Relaxed structures: F-43m CdSe(100) on Pnma CuSbS2(001)

6 cells of CdSe(100) on 5 of CuSbS2(001), with [010] along [100]; the film is strained by +2.8% and −1.1% in the plane and −1.1% along its normal. The learned potential PET-MAD placed the film on the substrate, for up to three pairs of terminations. DFT then relaxed up to 6 Å on each side of the interface, with the rest of the substrate held and the rest of the film rigid, and the same atoms of each slab alone.

The interface (48 Cd, 40 Cu, 80 S, 40 Sb and 48 Se atoms), relaxed in r2SCAN+rVV10:
256
Lattice="0 6.0424 0 -18.8441 0 0 0 0 64" pbc="T T F"
Sb -17.896 4.495 6.54
Sb -14.128 4.495 6.54
Sb -10.359 4.495 6.54
Sb -6.59 4.495 6.54
Sb -2.821 4.495 6.54
S -17.897 0.781 6.92
S -14.128 0.781 6.92
S -10.359 0.781 6.92
S -6.591 0.781 6.92
S -2.822 0.781 6.92
Cu -16.01 1.495 7.987
Cu -12.241 1.495 7.987
Cu -8.473 1.495 7.987
Cu -4.704 1.495 7.987
Cu -0.935 1.495 7.987
S -16.014 3.757 8.117
S -12.245 3.757 8.117
S -8.476 3.757 8.117
S -4.707 3.757 8.117
S -0.938 3.757 8.117
S -16.022 0.765 10.153
S -12.253 0.765 10.153
S -8.484 0.765 10.153
S -4.715 0.765 10.153
S -0.946 0.765 10.153
Cu -16.018 4.528 10.252
Cu -12.25 4.528 10.252
Cu -8.481 4.528 10.252
Cu -4.712 4.528 10.252
Cu -0.943 4.528 10.252
S -17.902 3.774 11.311
S -14.133 3.774 11.311
S -10.364 3.774 11.311
S -6.595 3.774 11.311
S -2.827 3.774 11.311
Sb -17.902 1.37 11.795
Sb -14.133 1.37 11.795
Sb -10.364 1.37 11.795
Sb -6.595 1.37 11.795
Sb -2.827 1.37 11.795
Sb -16.018 4.672 13.628
Sb -12.249 4.672 13.628
Sb -8.48 4.672 13.628
Sb -4.711 4.672 13.628
Sb -0.942 4.672 13.628
S -16.018 2.269 14.112
S -12.249 2.269 14.112
S -8.48 2.269 14.112
S -4.711 2.269 14.112
S -0.942 2.269 14.112
Cu -17.902 1.515 15.196
Cu -14.133 1.515 15.196
Cu -10.364 1.515 15.196
Cu -6.595 1.515 15.196
Cu -2.827 1.515 15.196
S -17.902 5.284 15.282
S -14.133 5.284 15.282
S -10.364 5.284 15.282
S -6.595 5.284 15.282
S -2.827 5.284 15.282
S -17.902 2.263 17.349
S -14.133 2.263 17.349
S -10.364 2.263 17.349
S -6.595 2.263 17.349
S -2.827 2.263 17.349
Cu -17.902 4.536 17.435
Cu -14.133 4.536 17.435
Cu -10.364 4.536 17.435
Cu -6.595 4.536 17.435
Cu -2.827 4.536 17.435
S -16.018 5.29 18.518
S -12.249 5.29 18.518
S -8.48 5.29 18.518
S -4.711 5.29 18.518
S -0.942 5.29 18.518
Sb -16.018 1.651 19.003
Sb -12.249 1.651 19.003
Sb -8.48 1.651 19.003
Sb -4.711 1.651 19.003
Sb -0.942 1.651 19.003
Sb -17.902 4.391 20.836
Sb -14.133 4.391 20.836
Sb -10.364 4.391 20.836
Sb -6.595 4.391 20.836
Sb -2.827 4.391 20.836
S -17.902 0.752 21.32
S -14.133 0.752 21.32
S -10.364 0.752 21.32
S -6.595 0.752 21.32
S -2.827 0.752 21.32
Cu -16.018 1.506 22.403
Cu -12.249 1.506 22.403
Cu -8.48 1.506 22.403
Cu -4.711 1.506 22.403
Cu -0.942 1.506 22.403
S -16.018 3.78 22.49
S -12.249 3.78 22.49
S -8.48 3.78 22.49
S -4.711 3.78 22.49
S -0.942 3.78 22.49
S -16.018 0.758 24.556
S -12.249 0.758 24.556
S -8.48 0.758 24.556
S -4.711 0.758 24.556
S -0.942 0.758 24.556
Cu -16.018 4.527 24.642
Cu -12.249 4.527 24.642
Cu -8.48 4.527 24.642
Cu -4.711 4.527 24.642
Cu -0.942 4.527 24.642
S -17.902 3.774 25.726
S -14.133 3.774 25.726
S -10.364 3.774 25.726
S -6.595 3.774 25.726
S -2.827 3.774 25.726
Sb -17.902 1.37 26.21
Sb -14.133 1.37 26.21
Sb -10.364 1.37 26.21
Sb -6.595 1.37 26.21
Sb -2.827 1.37 26.21
Sb -16.018 4.672 28.043
Sb -12.249 4.672 28.043
Sb -8.48 4.672 28.043
Sb -4.711 4.672 28.043
Sb -0.942 4.672 28.043
S -16.018 2.269 28.527
S -12.249 2.269 28.527
S -8.48 2.269 28.527
S -4.711 2.269 28.527
S -0.942 2.269 28.527
Cu -17.902 1.516 29.622
Cu -14.129 1.51 29.606
Cu -10.365 1.501 29.588
Cu -6.598 1.52 29.638
Cu -2.825 1.511 29.607
S -17.902 5.284 29.694
S -14.137 5.285 29.677
S -10.359 5.277 29.7
S -6.598 5.288 29.678
S -2.826 5.277 29.718
S -17.869 2.314 31.741
S -14.135 2.3 31.725
S -10.377 2.319 31.69
S -2.845 2.295 31.743
S -6.644 2.282 31.776
Cu -6.66 4.537 31.812
Cu -14.178 4.552 31.828
Cu -17.847 4.572 31.87
Cu -10.334 4.576 31.889
Cu -2.854 4.553 31.916
S -12.279 5.337 32.816
S -4.786 5.309 32.879
S -0.92 5.312 32.89
S -8.466 5.242 32.988
S -15.984 5.265 32.972
Sb -12.247 1.711 33.251
Sb -0.916 1.681 33.272
Sb -8.573 1.55 33.395
Sb -4.739 1.672 33.372
Sb -16 1.566 33.464
Cd -5.693 4.832 35.347
Cd -12.244 4.873 35.392
Cd -0.002 4.947 35.353
Se -10.505 0.544 36.13
Se -13.98 3.191 36.13
Se -7.487 3.257 36.148
Se -17.043 0.489 36.184
Se -4.139 0.58 36.307
Se -1.556 3.186 36.281
Cd -15.401 4.896 37.612
Cd -9.032 4.89 37.609
Cd -12.233 1.893 37.708
Cd -5.941 1.868 37.779
Cd -18.589 1.975 37.772
Cd -2.809 4.905 37.833
Se -13.838 0.358 39.177
Se -7.551 0.358 39.221
Se -16.945 3.439 39.215
Se -10.652 3.439 39.179
Se -1.237 0.393 39.276
Se -4.411 3.408 39.282
Cd -15.39 1.897 40.726
Cd -9.108 1.897 40.726
Cd -2.827 1.897 40.726
Cd -18.53 4.918 40.726
Cd -12.249 4.918 40.726
Cd -5.968 4.918 40.726
Se -16.96 0.386 42.237
Se -10.679 0.386 42.237
Se -4.397 0.386 42.237
Se -13.819 3.407 42.237
Se -7.538 3.407 42.237
Se -1.257 3.407 42.237
Cd -18.53 1.897 43.747
Cd -12.249 1.897 43.747
Cd -5.968 1.897 43.747
Cd -15.39 4.918 43.747
Cd -9.108 4.918 43.747
Cd -2.827 4.918 43.747
Se -13.819 0.386 45.257
Se -7.538 0.386 45.257
Se -1.257 0.386 45.257
Se -16.96 3.407 45.257
Se -10.679 3.407 45.257
Se -4.397 3.407 45.257
Cd -15.39 1.897 46.767
Cd -9.108 1.897 46.767
Cd -2.827 1.897 46.767
Cd -18.53 4.918 46.767
Cd -12.249 4.918 46.767
Cd -5.968 4.918 46.767
Se -16.96 0.386 48.278
Se -10.679 0.386 48.278
Se -4.397 0.386 48.278
Se -13.819 3.407 48.278
Se -7.538 3.407 48.278
Se -1.257 3.407 48.278
Cd -18.53 1.897 49.788
Cd -12.249 1.897 49.788
Cd -5.968 1.897 49.788
Cd -15.39 4.918 49.788
Cd -9.108 4.918 49.788
Cd -2.827 4.918 49.788
Se -13.819 0.386 51.298
Se -7.538 0.386 51.298
Se -1.257 0.386 51.298
Se -16.96 3.407 51.298
Se -10.679 3.407 51.298
Se -4.397 3.407 51.298
Cd -15.39 1.897 52.809
Cd -9.108 1.897 52.809
Cd -2.827 1.897 52.809
Cd -18.53 4.918 52.809
Cd -12.249 4.918 52.809
Cd -5.968 4.918 52.809
Se -16.958 0.405 54.307
Se -10.677 0.405 54.307
Se -4.395 0.405 54.307
Se -13.821 3.391 54.307
Se -7.539 3.391 54.307
Se -1.258 3.391 54.307
Cd -15.387 4.919 55.815
Cd -9.105 4.919 55.815
Cd -2.824 4.919 55.815
Cd -18.53 1.895 55.861
Cd -12.249 1.895 55.861
Cd -5.967 1.895 55.861
Se -13.639 0.18 57.38
Se -7.357 0.18 57.38
Se -1.076 0.18 57.38
Se -17.135 3.608 57.375
Se -10.854 3.608 57.375
Se -4.573 3.608 57.375
Cd -15.39 1.894 57.475
Cd -9.109 1.894 57.475
Cd -2.828 1.894 57.475

The strained slab of F-43m CdSe(100) alone (48 Cd and 48 Se atoms), relaxed in r2SCAN+rVV10:
96
Lattice="0 6.0424 0 -18.8441 0 0 0 0 34.56" pbc="T T F"
Cd -18.531 4.924 6.568
Cd -12.249 4.923 6.567
Cd -5.968 4.924 6.568
Se -16.783 0.594 6.67
Se -10.502 0.594 6.67
Se -4.221 0.594 6.67
Se -14.001 3.213 6.665
Se -7.719 3.213 6.665
Se -1.438 3.213 6.665
Cd -18.538 1.9 8.231
Cd -12.257 1.9 8.231
Cd -5.976 1.9 8.231
Cd -15.396 4.919 8.188
Cd -9.115 4.919 8.187
Cd -2.833 4.919 8.188
Se -13.824 0.371 9.742
Se -7.542 0.371 9.742
Se -1.261 0.371 9.742
Se -16.969 3.425 9.742
Se -10.687 3.425 9.742
Se -4.406 3.425 9.742
Cd -15.396 1.899 11.244
Cd -9.114 1.899 11.244
Cd -2.833 1.899 11.244
Cd -18.536 4.92 11.244
Cd -12.255 4.92 11.244
Cd -5.973 4.92 11.244
Se -16.966 0.388 12.754
Se -10.685 0.388 12.754
Se -4.403 0.388 12.754
Se -13.825 3.409 12.754
Se -7.544 3.409 12.754
Se -1.262 3.409 12.754
Cd -18.536 1.899 14.264
Cd -12.255 1.899 14.264
Cd -5.973 1.899 14.264
Cd -15.396 4.92 14.264
Cd -9.114 4.92 14.264
Cd -2.833 4.92 14.264
Se -13.825 0.388 15.774
Se -7.544 0.388 15.774
Se -1.262 0.388 15.774
Se -16.966 3.409 15.774
Se -10.685 3.409 15.774
Se -4.403 3.409 15.774
Cd -15.396 1.899 17.285
Cd -9.114 1.899 17.285
Cd -2.833 1.899 17.285
Cd -18.536 4.92 17.285
Cd -12.255 4.92 17.285
Cd -5.973 4.92 17.285
Se -16.966 0.388 18.795
Se -10.685 0.388 18.795
Se -4.403 0.388 18.795
Se -13.825 3.409 18.795
Se -7.544 3.409 18.795
Se -1.262 3.409 18.795
Cd -18.536 1.899 20.305
Cd -12.255 1.899 20.305
Cd -5.973 1.899 20.305
Cd -15.396 4.92 20.305
Cd -9.114 4.92 20.305
Cd -2.833 4.92 20.305
Se -13.825 0.388 21.816
Se -7.544 0.388 21.816
Se -1.262 0.388 21.816
Se -16.966 3.409 21.816
Se -10.685 3.409 21.816
Se -4.403 3.409 21.816
Cd -15.396 1.899 23.326
Cd -9.114 1.899 23.326
Cd -2.833 1.899 23.326
Cd -18.536 4.92 23.326
Cd -12.255 4.92 23.326
Cd -5.973 4.92 23.326
Se -16.964 0.407 24.824
Se -10.682 0.407 24.824
Se -4.401 0.407 24.824
Se -13.826 3.393 24.824
Se -7.545 3.393 24.824
Se -1.264 3.393 24.824
Cd -15.393 4.921 26.332
Cd -9.111 4.921 26.332
Cd -2.83 4.921 26.332
Cd -18.536 1.897 26.379
Cd -12.255 1.897 26.379
Cd -5.973 1.897 26.379
Se -13.644 0.182 27.898
Se -7.363 0.182 27.898
Se -1.082 0.182 27.898
Se -17.141 3.61 27.892
Se -10.86 3.61 27.892
Se -4.578 3.61 27.892
Cd -15.396 1.896 27.992
Cd -9.115 1.896 27.992
Cd -2.833 1.896 27.992

The interface (48 Cd, 40 Cu, 80 S, 40 Sb and 48 Se atoms), relaxed in r2SCAN+rVV10:
256
Lattice="0 6.0424 0 -18.8441 0 0 0 0 64" pbc="T T F"
S -17.903 2.344 6.555
S -14.134 2.344 6.555
S -10.365 2.344 6.555
S -6.596 2.344 6.555
S -2.828 2.344 6.555
Cu -17.899 4.447 7.221
Cu -14.13 4.447 7.221
Cu -10.361 4.447 7.221
Cu -6.593 4.447 7.221
Cu -2.824 4.447 7.221
S -16.015 5.472 7.646
S -12.246 5.472 7.646
S -8.477 5.472 7.646
S -4.709 5.472 7.646
S -0.94 5.472 7.646
Sb -16.017 1.808 8.197
Sb -12.248 1.808 8.197
Sb -8.48 1.808 8.197
Sb -4.711 1.808 8.197
Sb -0.942 1.808 8.197
Sb -17.904 4.441 10.179
Sb -14.135 4.441 10.179
Sb -10.367 4.441 10.179
Sb -6.598 4.441 10.179
Sb -2.829 4.441 10.179
S -17.902 0.787 10.64
S -14.133 0.787 10.64
S -10.364 0.787 10.64
S -6.596 0.787 10.64
S -2.827 0.787 10.64
Cu -16.018 1.506 11.705
Cu -12.249 1.506 11.705
Cu -8.48 1.506 11.705
Cu -4.711 1.506 11.705
Cu -0.942 1.506 11.705
S -16.018 3.78 11.792
S -12.249 3.78 11.792
S -8.48 3.78 11.792
S -4.711 3.78 11.792
S -0.942 3.78 11.792
S -16.018 0.758 13.858
S -12.249 0.758 13.858
S -8.48 0.758 13.858
S -4.711 0.758 13.858
S -0.942 0.758 13.858
Cu -16.018 4.527 13.945
Cu -12.249 4.527 13.945
Cu -8.48 4.527 13.945
Cu -4.711 4.527 13.945
Cu -0.942 4.527 13.945
S -17.902 3.774 15.028
S -14.133 3.774 15.028
S -10.364 3.774 15.028
S -6.595 3.774 15.028
S -2.827 3.774 15.028
Sb -17.902 1.37 15.512
Sb -14.133 1.37 15.512
Sb -10.364 1.37 15.512
Sb -6.595 1.37 15.512
Sb -2.827 1.37 15.512
Sb -16.018 4.672 17.345
Sb -12.249 4.672 17.345
Sb -8.48 4.672 17.345
Sb -4.711 4.672 17.345
Sb -0.942 4.672 17.345
S -16.018 2.269 17.83
S -12.249 2.269 17.83
S -8.48 2.269 17.83
S -4.711 2.269 17.83
S -0.942 2.269 17.83
Cu -17.902 1.515 18.913
Cu -14.133 1.515 18.913
Cu -10.364 1.515 18.913
Cu -6.595 1.515 18.913
Cu -2.827 1.515 18.913
S -17.902 5.284 18.999
S -14.133 5.284 18.999
S -10.364 5.284 18.999
S -6.595 5.284 18.999
S -2.827 5.284 18.999
S -17.902 2.263 21.066
S -14.133 2.263 21.066
S -10.364 2.263 21.066
S -6.595 2.263 21.066
S -2.827 2.263 21.066
Cu -17.902 4.536 21.152
Cu -14.133 4.536 21.152
Cu -10.364 4.536 21.152
Cu -6.595 4.536 21.152
Cu -2.827 4.536 21.152
S -16.018 5.29 22.236
S -12.249 5.29 22.236
S -8.48 5.29 22.236
S -4.711 5.29 22.236
S -0.942 5.29 22.236
Sb -16.018 1.651 22.72
Sb -12.249 1.651 22.72
Sb -8.48 1.651 22.72
Sb -4.711 1.651 22.72
Sb -0.942 1.651 22.72
Sb -17.902 4.391 24.553
Sb -14.133 4.391 24.553
Sb -10.364 4.391 24.553
Sb -6.595 4.391 24.553
Sb -2.827 4.391 24.553
S -17.902 0.752 25.037
S -14.133 0.752 25.037
S -10.364 0.752 25.037
S -6.595 0.752 25.037
S -2.827 0.752 25.037
Cu -16.018 1.506 26.121
Cu -12.249 1.506 26.121
Cu -8.48 1.506 26.121
Cu -4.711 1.506 26.121
Cu -0.942 1.506 26.121
S -16.018 3.78 26.207
S -12.249 3.78 26.207
S -8.48 3.78 26.207
S -4.711 3.78 26.207
S -0.942 3.78 26.207
S -16.018 0.758 28.273
S -12.249 0.758 28.273
S -8.48 0.758 28.273
S -4.711 0.758 28.273
S -0.942 0.758 28.273
Cu -16.018 4.527 28.36
Cu -12.249 4.527 28.36
Cu -8.48 4.527 28.36
Cu -4.711 4.527 28.36
Cu -0.942 4.527 28.36
S -17.924 3.779 29.399
S -14.117 3.806 29.439
S -10.364 3.793 29.44
S -6.609 3.808 29.433
S -2.802 3.781 29.392
Sb -17.909 1.409 29.916
Sb -14.149 1.426 29.901
Sb -10.373 1.416 29.907
Sb -6.589 1.423 29.89
Sb -2.825 1.423 29.932
Sb -4.649 4.829 31.634
Sb -16.144 4.83 31.651
Sb -12.221 4.725 31.908
Sb -8.472 4.787 31.881
Sb -0.908 4.706 32.148
S -16.173 2.415 32.21
S -4.597 2.422 32.165
S -12.179 2.376 32.535
Cu -14.209 1.551 32.739
Cu -6.565 1.553 32.719
S -8.549 2.489 32.752
S -0.98 2.446 33.082
S -14.276 5.396 33.262
S -6.465 5.42 33.264
S -17.756 5.382 33.54
S -2.96 5.445 33.48
S -10.329 5.389 33.578
Cu -17.771 1.613 33.671
Cu -3.061 1.667 33.703
Cu -10.446 1.593 33.802
Cd -2.341 3.683 35.522
Cd -8.99 3.76 35.467
Cd -14.96 3.798 35.633
Se -4.138 1.946 36.017
Se -16.747 2.067 35.97
Se -10.581 1.934 36.228
Se -7.184 5.318 36.278
Se -13.192 5.424 36.331
Se -0.692 5.425 36.278
Cd -5.641 3.63 37.59
Cd -15.116 0.641 37.663
Cd -2.525 0.62 37.727
Cd -18.198 3.633 37.671
Cd -8.806 0.651 37.798
Cd -11.951 3.644 37.798
Se -13.548 2.12 39.224
Se -7.18 2.175 39.209
Se -0.926 2.155 39.206
Se -4.096 5.121 39.186
Se -16.626 5.151 39.193
Se -10.356 5.145 39.266
Cd -18.201 0.633 40.718
Cd -11.92 0.633 40.718
Cd -5.639 0.633 40.718
Cd -15.061 3.654 40.718
Cd -8.78 3.654 40.718
Cd -2.498 3.654 40.718
Se -16.631 2.143 42.228
Se -10.35 2.143 42.228
Se -4.069 2.143 42.228
Se -13.491 5.165 42.228
Se -7.209 5.165 42.228
Se -0.928 5.165 42.228
Cd -15.061 0.633 43.739
Cd -8.78 0.633 43.739
Cd -2.498 0.633 43.739
Cd -18.201 3.654 43.739
Cd -11.92 3.654 43.739
Cd -5.639 3.654 43.739
Se -13.491 2.143 45.249
Se -7.209 2.143 45.249
Se -0.928 2.143 45.249
Se -16.631 5.165 45.249
Se -10.35 5.165 45.249
Se -4.069 5.165 45.249
Cd -18.201 0.633 46.759
Cd -11.92 0.633 46.759
Cd -5.639 0.633 46.759
Cd -15.061 3.654 46.759
Cd -8.78 3.654 46.759
Cd -2.498 3.654 46.759
Se -16.631 2.143 48.269
Se -10.35 2.143 48.269
Se -4.069 2.143 48.269
Se -13.491 5.165 48.269
Se -7.209 5.165 48.269
Se -0.928 5.165 48.269
Cd -15.061 0.633 49.78
Cd -8.78 0.633 49.78
Cd -2.498 0.633 49.78
Cd -18.201 3.654 49.78
Cd -11.92 3.654 49.78
Cd -5.639 3.654 49.78
Se -13.491 2.143 51.29
Se -7.209 2.143 51.29
Se -0.928 2.143 51.29
Se -16.631 5.165 51.29
Se -10.35 5.165 51.29
Se -4.069 5.165 51.29
Cd -18.201 0.633 52.8
Cd -11.92 0.633 52.8
Cd -5.639 0.633 52.8
Cd -15.061 3.654 52.8
Cd -8.78 3.654 52.8
Cd -2.498 3.654 52.8
Se -16.632 2.127 54.298
Se -10.351 2.127 54.298
Se -4.07 2.127 54.298
Se -13.488 5.184 54.298
Se -7.207 5.184 54.298
Se -0.926 5.184 54.298
Cd -18.199 3.655 55.806
Cd -11.917 3.655 55.806
Cd -5.636 3.655 55.806
Cd -15.061 0.631 55.853
Cd -8.779 0.631 55.853
Cd -2.498 0.631 55.853
Se -13.666 2.344 57.367
Se -7.384 2.344 57.367
Se -1.103 2.344 57.367
Se -16.451 4.958 57.372
Se -10.169 4.958 57.372
Se -3.888 4.958 57.372
Cd -18.202 0.63 57.467
Cd -11.921 0.63 57.467
Cd -5.639 0.63 57.467

The interface (48 Cd, 40 Cu, 80 S, 40 Sb and 48 Se atoms), relaxed in r2SCAN+rVV10:
256
Lattice="0 6.0424 0 -18.8441 0 0 0 0 67.2" pbc="T T F"
S -17.903 2.344 6.964
S -14.134 2.344 6.964
S -10.365 2.344 6.964
S -6.596 2.344 6.964
S -2.828 2.344 6.964
Cu -17.899 4.447 7.63
Cu -14.13 4.447 7.63
Cu -10.361 4.447 7.63
Cu -6.593 4.447 7.63
Cu -2.824 4.447 7.63
S -16.015 5.472 8.056
S -12.246 5.472 8.056
S -8.477 5.472 8.056
S -4.709 5.472 8.056
S -0.94 5.472 8.056
Sb -16.017 1.808 8.606
Sb -12.248 1.808 8.606
Sb -8.48 1.808 8.606
Sb -4.711 1.808 8.606
Sb -0.942 1.808 8.606
Sb -17.904 4.441 10.588
Sb -14.135 4.441 10.588
Sb -10.367 4.441 10.588
Sb -6.598 4.441 10.588
Sb -2.829 4.441 10.588
S -17.902 0.787 11.049
S -14.133 0.787 11.049
S -10.364 0.787 11.049
S -6.596 0.787 11.049
S -2.827 0.787 11.049
Cu -16.018 1.506 12.114
Cu -12.249 1.506 12.114
Cu -8.48 1.506 12.114
Cu -4.711 1.506 12.114
Cu -0.942 1.506 12.114
S -16.018 3.78 12.201
S -12.249 3.78 12.201
S -8.48 3.78 12.201
S -4.711 3.78 12.201
S -0.942 3.78 12.201
S -16.018 0.758 14.267
S -12.249 0.758 14.267
S -8.48 0.758 14.267
S -4.711 0.758 14.267
S -0.942 0.758 14.267
Cu -16.018 4.527 14.354
Cu -12.249 4.527 14.354
Cu -8.48 4.527 14.354
Cu -4.711 4.527 14.354
Cu -0.942 4.527 14.354
S -17.902 3.774 15.437
S -14.133 3.774 15.437
S -10.364 3.774 15.437
S -6.595 3.774 15.437
S -2.827 3.774 15.437
Sb -17.902 1.37 15.921
Sb -14.133 1.37 15.921
Sb -10.364 1.37 15.921
Sb -6.595 1.37 15.921
Sb -2.827 1.37 15.921
Sb -16.018 4.672 17.754
Sb -12.249 4.672 17.754
Sb -8.48 4.672 17.754
Sb -4.711 4.672 17.754
Sb -0.942 4.672 17.754
S -16.018 2.269 18.239
S -12.249 2.269 18.239
S -8.48 2.269 18.239
S -4.711 2.269 18.239
S -0.942 2.269 18.239
Cu -17.902 1.515 19.322
Cu -14.133 1.515 19.322
Cu -10.364 1.515 19.322
Cu -6.595 1.515 19.322
Cu -2.827 1.515 19.322
S -17.902 5.284 19.408
S -14.133 5.284 19.408
S -10.364 5.284 19.408
S -6.595 5.284 19.408
S -2.827 5.284 19.408
S -17.902 2.263 21.475
S -14.133 2.263 21.475
S -10.364 2.263 21.475
S -6.595 2.263 21.475
S -2.827 2.263 21.475
Cu -17.902 4.536 21.561
Cu -14.133 4.536 21.561
Cu -10.364 4.536 21.561
Cu -6.595 4.536 21.561
Cu -2.827 4.536 21.561
S -16.018 5.29 22.645
S -12.249 5.29 22.645
S -8.48 5.29 22.645
S -4.711 5.29 22.645
S -0.942 5.29 22.645
Sb -16.018 1.651 23.129
Sb -12.249 1.651 23.129
Sb -8.48 1.651 23.129
Sb -4.711 1.651 23.129
Sb -0.942 1.651 23.129
Sb -17.902 4.391 24.962
Sb -14.133 4.391 24.962
Sb -10.364 4.391 24.962
Sb -6.595 4.391 24.962
Sb -2.827 4.391 24.962
S -17.902 0.752 25.446
S -14.133 0.752 25.446
S -10.364 0.752 25.446
S -6.595 0.752 25.446
S -2.827 0.752 25.446
Cu -16.018 1.506 26.53
Cu -12.249 1.506 26.53
Cu -8.48 1.506 26.53
Cu -4.711 1.506 26.53
Cu -0.942 1.506 26.53
S -16.018 3.78 26.616
S -12.249 3.78 26.616
S -8.48 3.78 26.616
S -4.711 3.78 26.616
S -0.942 3.78 26.616
S -16.018 0.758 28.683
S -12.249 0.758 28.683
S -8.48 0.758 28.683
S -4.711 0.758 28.683
S -0.942 0.758 28.683
Cu -16.018 4.527 28.769
Cu -12.249 4.527 28.769
Cu -8.48 4.527 28.769
Cu -4.711 4.527 28.769
Cu -0.942 4.527 28.769
S -17.886 3.809 29.84
S -10.358 3.804 29.839
S -2.833 3.805 29.834
S -14.144 3.811 29.869
S -6.591 3.797 29.877
Sb -17.912 1.412 30.288
Sb -14.139 1.41 30.321
Sb -10.369 1.413 30.304
Sb -6.59 1.393 30.304
Sb -2.829 1.416 30.349
Sb -16.015 4.709 32.341
Sb -8.458 4.732 32.268
Sb -4.669 4.687 32.319
Sb -12.251 4.764 32.254
Sb -0.953 4.794 32.256
S -0.958 2.325 32.404
S -12.279 2.322 32.538
S -8.423 2.333 32.733
S -4.547 2.292 32.843
S -15.967 2.351 32.955
Cu -10.37 1.394 33.231
Cu -17.948 1.441 33.335
Cu -6.515 1.537 33.684
Cu -14.041 1.512 33.809
Cu -2.616 1.469 33.818
S -14.114 5.306 33.924
S -10.375 5.308 33.931
S -6.588 5.326 33.893
S -17.943 5.33 33.961
S -2.793 5.261 33.961
Se -1.047 2.267 35.588
Se -13.041 2.462 35.794
Se -6.463 2.566 35.886
Cd -18.797 0.647 37.177
Cd -8.513 2.974 37.311
Cd -12.377 0.602 37.354
Cd -6.084 0.599 37.411
Cd -14.848 3.023 37.453
Cd -2.413 3.116 37.523
Se -16.786 1.829 38.677
Se -10.384 1.874 38.736
Se -7.342 4.912 38.842
Se -0.972 4.941 38.825
Se -4.155 1.825 38.915
Se -13.594 4.942 38.875
Cd -15.142 0.495 40.336
Cd -18.171 3.446 40.308
Cd -11.887 3.46 40.303
Cd -5.651 3.492 40.33
Cd -2.487 0.417 40.377
Cd -8.816 0.466 40.355
Se -13.506 1.956 41.832
Se -7.225 1.956 41.832
Se -0.943 1.956 41.832
Se -16.647 4.977 41.832
Se -10.365 4.977 41.832
Se -4.084 4.977 41.832
Cd -18.217 0.446 43.342
Cd -11.936 0.446 43.342
Cd -5.654 0.446 43.342
Cd -15.076 3.467 43.342
Cd -8.795 3.467 43.342
Cd -2.514 3.467 43.342
Se -16.647 1.956 44.852
Se -10.365 1.956 44.852
Se -4.084 1.956 44.852
Se -13.506 4.977 44.852
Se -7.225 4.977 44.852
Se -0.943 4.977 44.852
Cd -15.076 0.446 46.362
Cd -8.795 0.446 46.362
Cd -2.514 0.446 46.362
Cd -18.217 3.467 46.362
Cd -11.936 3.467 46.362
Cd -5.654 3.467 46.362
Se -13.506 1.956 47.873
Se -7.225 1.956 47.873
Se -0.943 1.956 47.873
Se -16.647 4.977 47.873
Se -10.365 4.977 47.873
Se -4.084 4.977 47.873
Cd -18.217 0.446 49.383
Cd -11.936 0.446 49.383
Cd -5.654 0.446 49.383
Cd -15.076 3.467 49.383
Cd -8.795 3.467 49.383
Cd -2.514 3.467 49.383
Se -16.647 1.956 50.893
Se -10.365 1.956 50.893
Se -4.084 1.956 50.893
Se -13.506 4.977 50.893
Se -7.225 4.977 50.893
Se -0.943 4.977 50.893
Cd -15.076 0.446 52.404
Cd -8.795 0.446 52.404
Cd -2.514 0.446 52.404
Cd -18.217 3.467 52.404
Cd -11.936 3.467 52.404
Cd -5.654 3.467 52.404
Se -13.506 1.956 53.914
Se -7.225 1.956 53.914
Se -0.943 1.956 53.914
Se -16.647 4.977 53.914
Se -10.365 4.977 53.914
Se -4.084 4.977 53.914
Cd -18.232 0.462 55.413
Cd -11.951 0.462 55.413
Cd -5.669 0.462 55.413
Cd -15.056 3.452 55.415
Cd -8.774 3.452 55.415
Cd -2.493 3.452 55.415
Se -16.646 1.96 56.931
Se -10.365 1.96 56.931
Se -4.083 1.96 56.931
Se -13.507 4.981 56.954
Se -7.225 4.981 56.954
Se -0.944 4.981 56.954
Cd -15.441 0.076 58.374
Cd -9.16 0.076 58.374
Cd -2.878 0.076 58.374
Cd -17.845 3.848 58.373
Cd -11.564 3.848 58.373
Cd -5.282 3.848 58.373
Se -16.64 4.977 60.246
Se -10.359 4.977 60.246
Se -4.077 4.977 60.246
